Relaxed surfaces of CsBa2ReO6 (P21/c)

Miller indices refer to the conventional cell with roughly a = 10.8 Å, b = 6.8 Å, c = 10.6 Å, beta = 111.4°. A slab's termination, or an adsorbate's site, needn't be the most stable one. Unless it was free, the lattice is the bulk crystal's, which may come from another functional.

A (11-1) slab (16 Ba, 8 Cs, 48 O and 8 Re atoms), relaxed in r2SCAN with the first 30 atoms held:
80
Lattice="12.0983 0 0 -5.833 10.996 0 0 0 26.9144" pbc="T T F"
O 4.4 4.426 11.525
O 4.782 9.904 11.54
Ba 3.267 2.053 11.672
O 3.298 7.722 11.683
O 6.929 5.147 11.948
Ba 8.95 1.898 11.963
O -1.512 4.073 11.954
O 6.215 2.589 12.175
O 0.983 3.227 12.286
Ba 0.351 8.048 12.342
Ba 6.034 7.724 12.406
O 2.253 10.098 12.354
O -3.51 9.281 12.619
Cs 0.303 0.484 13.023
Cs -2.614 6.298 13.449
Cs 2.614 5.385 13.466
Cs 5.53 0.202 13.891
O 3.51 2.401 14.295
Ba 6.065 3.958 14.509
O 9.846 1.584 14.561
Ba -0.351 3.634 14.572
O -0.983 8.455 14.628
O 5.884 9.094 14.739
O 5.169 6.535 14.966
O 1.512 7.609 14.961
Ba 3.148 9.784 14.952
O 8.8 3.96 15.231
Ba -3.267 9.629 15.243
O 7.317 1.778 15.374
O 7.698 7.256 15.389
Cs 9.723 2.417 8.187
Cs -0.346 7.196 8.584
O -2.055 9.562 9.176
O 4.035 8.702 9.346
O -1.09 4.567 9.386
O 5.9 5.221 9.531
Ba 6.133 10.509 9.496
Ba 5.996 0.126 9.713
O 1.503 3.68 9.742
O 5.143 2.612 9.769
Ba 3.159 5.834 9.856
O 8.762 0.075 9.959
O 7.721 3.346 10.085
Ba 8.684 5.78 10.095
O 1.462 8.845 10.087
O -4.392 8.433 10.235
O -0.614 2.115 10.374
O -3.786 10.983 10.579
Re 0.001 3.877 10.78
Re 6.044 3.875 10.757
Re -2.854 9.372 10.833
Re 3.13 9.381 10.782
O -1.954 7.727 11.023
O 0.608 5.654 11.166
O -1.344 10.336 11.522
O 1.344 1.346 15.392
O -0.608 6.028 15.749
O 1.954 3.955 15.891
Re 2.854 2.31 16.081
Re 8.969 2.301 16.132
Re -0.001 7.805 16.135
Re 6.054 7.807 16.158
O 3.786 0.699 16.336
O 0.614 9.567 16.54
O 4.392 3.249 16.68
O -1.462 2.837 16.828
Ba 3.415 5.902 16.819
O 4.377 8.336 16.83
O 9.169 0.611 16.956
Ba 8.939 5.848 17.059
O 6.955 9.07 17.145
Ba -0.163 0.56 17.202
O -1.503 8.002 17.173
Ba 5.965 1.173 17.418
O 6.199 6.461 17.384
O 1.09 7.115 17.528
O 8.063 2.98 17.568
O 2.055 2.12 17.738
Cs 0.346 4.486 18.331
Cs 2.376 9.265 18.727

A (001) slab (16 Ba, 8 Cs, 48 O and 8 Re atoms), relaxed in r2SCAN:
80
Lattice="6.5436 0 0 0 10.8327 0 0 0 35.879" pbc="T T F"
Cs 6.502 3.168 8.136
O 4.11 1.481 8.894
O 1.012 8.359 9.301
O 6.376 5.877 9.41
Ba 5.933 10.528 9.604
O 2.287 3.479 9.656
Ba 3.727 5.625 9.789
O 4.968 8.124 9.929
O 1.738 0.954 10.125
Re 3.235 2.028 10.415
Re 0.079 7.361 10.472
O 4.684 3.309 10.667
O 1.661 6.602 11.233
O 4.164 0.61 11.352
Ba 2.95 9.064 11.74
Ba 0.417 4.177 11.759
O 5.572 6.441 11.833
O 0.251 8.804 11.76
O 2.567 2.531 12.114
Cs 0.274 0.777 12.861
Cs 3.542 5.038 13.305
O 5.727 3.23 13.898
Ba 6.284 7.594 14.119
O 2.355 10.178 14.09
Ba 3.66 1.626 14.337
O 3.576 7.843 14.264
O 0.924 5.152 14.534
O 4.896 10.065 14.909
O 1.369 2.562 15.266
Re 6.523 3.826 15.498
Re 3.261 9.259 15.451
O 5.117 5.048 15.743
O 1.626 8.472 15.998
O 5.569 2.5 16.465
O 2.946 10.692 16.638
Ba 0.254 0.112 16.733
Ba 2.832 6.07 16.671
O 4.159 8.355 16.815
O 0.798 4.416 17.083
Cs 2.99 2.624 17.814
Cs 6.262 6.965 18.065
O 4.07 5.172 18.796
O 0.887 1.233 19.064
Ba 3.526 9.476 19.147
Ba 6.104 3.518 19.208
O 6.218 9.729 19.241
O 2.298 7.088 19.414
O 4.898 1.117 19.881
O 1.846 4.54 20.136
Re 6.533 0.33 20.428
Re 3.251 5.762 20.381
O 4.641 7.026 20.613
O 1.625 10.356 20.97
O 4.196 4.436 21.345
Ba 0.388 7.962 21.543
O 0.304 1.745 21.615
Ba 3.012 1.994 21.76
O 5.627 10.244 21.789
O 2.456 6.358 21.981
Cs 0.27 4.55 22.574
Cs 3.546 8.812 23.018
O 5.839 7.057 23.765
O 2.3 3.147 24.046
Ba 6.222 0.524 24.139
O 3.523 0.785 24.119
Ba 3.689 5.412 24.12
O 0.892 8.978 24.527
O 4.933 2.986 24.646
O 1.412 6.279 25.212
Re 3.35 2.227 25.407
Re 6.507 7.561 25.464
O 5.009 8.634 25.754
O 1.697 1.464 25.95
Ba 0.455 3.963 26.09
O 5.558 6.11 26.223
Ba 2.661 9.893 26.275
O 3.104 3.711 26.469
O 4.284 1.23 26.578
O 0.839 8.107 26.985
Cs 3.231 6.42 27.743

A (100) slab (32 Ba, 16 Cs, 96 O and 16 Re atoms), relaxed in r2SCAN with the first 84 atoms held:
160
Lattice="10.5885 0 0 0 13.0872 0 0 0 36.5742" pbc="T T F"
O 3.784 4.149 13.846
O 9.078 5.666 13.846
O 3.784 10.693 13.846
O 9.078 12.21 13.846
Ba 1.203 3.547 14.049
Ba 6.497 6.268 14.049
Ba 1.203 10.091 14.049
Ba 6.497 12.812 14.049
O 4.502 1.625 14.293
O 9.797 1.646 14.293
O 6.339 3.578 14.334
O 1.045 6.237 14.334
O 4.502 8.169 14.293
O 9.797 8.19 14.293
O 6.339 10.122 14.334
O 1.045 12.781 14.334
Re 9.997 0 15.215
Re 4.703 3.272 15.215
Re 9.997 6.544 15.215
Re 4.703 9.815 15.215
O 8.361 0.306 16.097
O 3.067 2.966 16.097
O 4.903 4.918 16.137
O 10.198 4.897 16.137
O 8.361 6.85 16.097
O 3.067 9.509 16.097
O 10.198 11.441 16.137
O 4.903 11.462 16.137
Ba 2.909 0.276 16.381
Ba 8.203 2.996 16.381
Ba 2.909 6.819 16.381
Ba 8.203 9.54 16.381
O 0.327 0.877 16.584
O 5.622 2.394 16.584
O 0.327 7.421 16.584
O 5.622 8.938 16.584
Cs 6.285 0.265 18.287
Cs 0.991 3.007 18.287
Cs 6.285 6.808 18.287
Cs 0.991 9.55 18.287
Ba 4.582 3.689 18.629
Ba 9.876 6.126 18.629
Ba 4.582 10.233 18.629
Ba 9.876 12.67 18.629
O 7.641 4.283 18.712
O 2.347 5.532 18.712
O 7.641 10.827 18.712
O 2.347 12.076 18.712
O 3.378 1.374 19.132
O 8.672 1.898 19.132
O 3.378 7.918 19.132
O 8.672 8.441 19.132
O 1.028 0.775 20.216
O 6.322 2.496 20.216
O 1.028 7.319 20.216
O 6.322 9.04 20.216
Re 2.741 0 20.264
Re 8.035 3.272 20.264
O 9.748 4.047 20.311
O 4.454 5.768 20.311
Re 2.741 6.544 20.264
Re 8.035 9.815 20.264
O 9.748 10.591 20.311
O 4.454 12.312 20.311
O 7.398 4.646 21.395
O 2.104 5.17 21.395
O 7.398 11.189 21.395
O 2.104 11.713 21.395
O 3.135 1.011 21.816
O 8.429 2.26 21.816
O 3.135 7.555 21.816
O 8.429 8.804 21.816
Ba 6.195 0.417 21.899
Ba 0.9 2.855 21.899
Ba 6.195 6.961 21.899
Ba 0.9 9.398 21.899
Cs 4.491 3.537 22.24
Cs 9.785 6.279 22.24
Cs 4.491 10.08 22.24
Cs 9.785 12.822 22.24
O 10.449 4.149 23.943
O 5.155 5.666 23.943
O 10.449 10.693 23.943
O 5.155 12.21 23.943
Cs 10.144 7.04 8.027
Cs 4.85 9.319 8.027
O 6.203 5.479 8.641
O 0.909 10.88 8.641
Ba 8.156 3.608 8.74
Ba 3.527 5.688 8.717
Ba 8.822 10.671 8.717
Ba 2.861 12.751 8.74
O 0.996 4.532 8.815
O 6.29 11.827 8.815
O 7.31 7.991 9.065
O 2.015 8.368 9.065
O 7.112 1.363 9.163
O 1.817 1.909 9.163
O 4.797 0.6 10.096
O 10.091 2.672 10.096
O 8.425 5.792 10.068
Re 6.7 6.588 10.115
O 4.946 7.336 10.057
O 10.24 9.023 10.057
Re 1.405 9.771 10.115
O 3.131 10.567 10.068
Re 1.245 3.322 10.208
Re 6.539 13.037 10.208
O 3.07 3.985 10.292
O 8.364 12.374 10.292
O 6.09 5.189 11.262
O 0.796 11.17 11.262
O 0.727 4.631 11.486
O 6.021 11.728 11.486
Ba 10.133 0.434 11.722
Ba 4.839 2.838 11.722
O 7.068 7.528 11.698
O 1.774 8.831 11.698
O 6.903 1.022 11.752
O 1.609 2.249 11.752
Ba 10.129 6.916 11.784
Ba 4.834 9.443 11.784
Cs 3.124 6.313 12.202
Cs 8.419 10.046 12.202
Cs 8.405 3.496 12.269
Cs 3.111 12.863 12.269
Ba 7.845 3.568 24.012
Ba 2.55 12.791 24.012
Ba 2.596 6.235 24.082
Ba 7.89 10.124 24.082
O 0.505 1.609 24.345
O 5.799 1.663 24.345
O 2.362 3.535 24.377
O 7.715 6.233 24.373
O 2.421 10.126 24.373
O 7.656 12.824 24.377
O 0.679 8.165 24.475
O 5.973 8.194 24.475
Re 0.741 3.279 25.388
Re 6.102 6.471 25.417
Re 0.808 9.888 25.417
Re 6.035 13.08 25.388
Ba 9.555 0.277 25.93
Ba 4.261 2.995 25.93
Ba 9.643 6.868 26.011
Ba 4.349 9.491 26.011
O 6.266 4.722 26.093
O 4.47 6.878 26.146
O 9.765 9.481 26.146
O 0.972 11.637 26.093
O 4.361 0.359 26.152
O 9.655 2.913 26.152
O 0.946 4.893 26.201
O 6.241 11.466 26.201
O 6.975 0.961 26.638
O 1.681 2.311 26.638
O 7.102 7.129 26.768
O 1.808 9.23 26.768
Cs 7.759 3.49 28.113
Cs 2.465 12.869 28.113

A (10-1) slab (16 Ba, 8 Cs, 48 O and 8 Re atoms), relaxed in r2SCAN with the first 40 atoms held:
80
Lattice="6.5436 0 0 0 12.0983 0 0 0 33.8055" pbc="T T F"
O 2.496 8.198 12.609
O 2.966 2.967 13.056
Ba 3.689 5.915 13.187
Ba 0.276 3.117 13.344
Ba 3.547 0.231 13.484
Ba 0.417 9.532 13.642
O 6.237 0.382 13.772
O 5.768 7.249 14.22
O 1.374 5.672 14.468
O 5.532 4.753 15.097
Cs 3.537 8.879 15.252
O 1.646 11.434 15.283
Re 0 0.216 15.623
O 0.877 1.865 15.611
Re 0 6.265 15.623
O 5.666 10.666 15.636
O 4.897 1.096 15.964
Cs 3.007 3.651 15.995
O 1.011 7.777 16.15
O 5.17 6.859 16.778
O 0.775 5.282 17.027
O 0.306 0.051 17.475
Ba 6.126 2.998 17.605
Ba 2.996 0.201 17.763
Ba 6.268 9.413 17.903
Ba 2.855 6.616 18.06
O 3.578 9.563 18.191
O 4.047 4.332 18.638
O 1.898 2.756 18.887
O 4.283 1.837 19.516
Cs 6.279 5.963 19.67
O 1.625 8.518 19.701
Re 3.272 3.349 20.042
Re 3.272 9.398 20.042
O 2.394 11.047 20.029
O 4.149 7.749 20.054
Cs 0.265 0.735 20.414
O 4.918 10.278 20.383
O 2.26 4.861 20.568
O 4.646 3.942 21.197
O 0.822 10.965 8.285
Ba 6.427 8.815 8.61
O 0.5 5.976 8.66
Ba 2.902 6.134 9.128
Ba 2.752 11.908 9.139
O 3.669 3.432 9.386
Ba 6.382 3.807 9.42
O 4.237 9.902 9.748
O 2 8.531 10.042
O 1.596 2.24 10.775
Cs 6.252 11.847 10.81
O 4.283 7.509 10.882
O 4.035 1.432 11.164
Re 3.231 3.076 11.161
O 2.24 4.708 11.203
Re 3.363 9.107 11.219
O 4.885 4.019 11.598
Cs 0.289 6.673 11.637
O 2.346 10.675 11.594
O 4.671 9.786 12.383
O 2.491 2.365 21.44
O 2.98 9.248 21.879
Ba 0.221 9.356 22.04
Ba 3.53 0.096 22.163
Ba 3.48 6.365 22.286
Ba 0.49 3.546 22.563
O 0.918 6.921 22.55
O 5.535 1.507 23.426
O 5.444 11.114 23.621
O 1.398 11.255 23.555
O 5.468 7.692 23.783
Re 0.115 0.288 24.227
O 1.397 1.588 24.169
O 1.678 5.28 24.203
Re 0.266 6.503 24.222
O 5.615 5.176 24.367
Cs 3.471 9.425 25.125
Cs 3.621 3.165 25.298
O 0.826 7.369 25.618
O 6.391 0.151 25.923
